Relaxed structures from a DFT study of a vacancy of W in free-standing monolayer WSe2 (2H) under 2% biaxial tension

They can include metastable forms and reference structures, such as a clean host or a free molecule. Learned potentials proposed many of the starting structures, and made any amorphous part.

A slab (Se72W35, charge -2, net moment 2 μB), relaxed in rev-vdW-DF2:
107
Lattice="20.2228 0 0 -10.1114 17.5135 0 0 0 19" pbc="T T F"
Se 6.733 1.943 7.844
Se 10.112 1.945 7.846
Se 13.492 1.943 7.849
Se -1.693 4.93 7.84
Se 1.692 4.933 7.837
Se 5.048 4.86 7.845
Se 8.424 4.864 7.847
Se 11.8 4.863 7.848
Se 15.175 4.858 7.849
Se -3.371 7.803 7.839
Se 0 7.813 7.839
Se 3.371 7.804 7.838
Se 6.74 7.784 7.846
Se 10.111 7.786 7.847
Se 13.483 7.783 7.846
Se -5.038 10.691 7.837
Se -1.678 10.706 7.838
Se 1.679 10.706 7.839
Se 5.038 10.693 7.838
Se 8.426 10.711 7.845
Se 11.795 10.71 7.844
Se -6.684 13.578 7.831
Se -3.343 13.606 7.836
Se 0.001 13.614 7.838
Se 3.346 13.608 7.839
Se 6.686 13.581 7.838
Se -8.311 16.474 7.833
Se -4.989 16.513 7.831
Se -1.666 16.531 7.837
Se 1.669 16.531 7.839
Se 4.997 16.515 7.841
Se 3.323 1.921 7.872
Se 16.901 1.918 7.884
Se 0 2.056 7.867
Se 10.108 13.674 7.872
Se 8.334 16.486 7.87
W 5.041 2.911 9.498
W 8.423 2.915 9.5
W 11.8 2.915 9.502
W 15.181 2.911 9.506
W -1.647 3.01 9.509
W 1.646 3.009 9.501
W 6.736 5.836 9.5
W 10.111 5.838 9.501
W 13.487 5.837 9.502
W -3.381 5.876 9.503
W 0 5.889 9.503
W 3.381 5.876 9.501
W -5.05 8.76 9.501
W -1.685 8.773 9.502
W 1.685 8.773 9.501
W 5.05 8.76 9.501
W 8.424 8.761 9.5
W 11.798 8.761 9.5
W -6.713 11.647 9.498
W 6.713 11.647 9.501
W -3.356 11.668 9.5
W 0 11.676 9.501
W 3.356 11.668 9.501
W 10.111 11.691 9.499
W -8.33 14.582 9.491
W -5.012 14.57 9.496
W -1.671 14.586 9.5
W 1.672 14.586 9.502
W 5.012 14.57 9.504
W 8.33 14.583 9.502
W -6.682 17.434 9.49
W 6.683 17.435 9.511
W -3.332 17.504 9.498
W 0 17.507 9.501
W 3.332 17.504 9.503
Se 3.324 1.915 11.121
Se 16.898 1.92 11.134
Se 10.114 13.676 11.122
Se -8.339 16.489 11.121
Se 6.732 1.942 11.153
Se 10.11 1.945 11.156
Se 13.489 1.942 11.158
Se 0 2.07 11.154
Se -1.694 4.936 11.169
Se 1.694 4.933 11.166
Se 5.049 4.858 11.154
Se 8.423 4.863 11.154
Se 11.798 4.864 11.156
Se 15.173 4.861 11.158
Se -3.371 7.805 11.165
Se 0 7.814 11.165
Se 3.371 7.804 11.164
Se 6.741 7.784 11.155
Se 10.111 7.787 11.154
Se 13.482 7.785 11.156
Se -5.039 10.693 11.163
Se -1.68 10.707 11.163
Se 1.679 10.707 11.163
Se 5.039 10.692 11.164
Se 8.428 10.711 11.155
Se 11.796 10.712 11.154
Se -6.688 13.583 11.159
Se -3.346 13.608 11.161
Se -0.001 13.615 11.163
Se 3.344 13.606 11.165
Se 6.687 13.58 11.166
Se -4.996 16.514 11.16
Se -1.669 16.531 11.162
Se 1.667 16.531 11.165
Se 4.99 16.512 11.169
Se 8.318 16.478 11.157
